Relaxed crystal structures

CuZnPS4 (I-4), relaxed in r2SCAN:
{"group": "I-4", "cell": {"a": 5.475, "c": 9.298}, "sites": [["P", "2a", 0, 0, 0], ["Zn", "2c", 0, 0.5, 0.25], ["Cu", "2d", 0, 0.5, 0.75], ["S", "8g", 0.2318, 0.223, 0.1151]]}

Cs3PS4 (Pnma), relaxed in r2SCAN:
{"group": "Pnma", "cell": {"a": 9.697, "b": 11.768, "c": 9.574}, "sites": [["Cs", "8d", 0.0337, 0.04, 0.2094], ["Cs", "4c", 0.8386, 0.25, 0.5948], ["P", "4c", 0.2759, 0.25, 0.4815], ["S", "8d", 0.1765, 0.1063, 0.5495], ["S", "4c", 0.2811, 0.25, 0.2673], ["S", "4c", 0.4735, 0.25, 0.56]]}
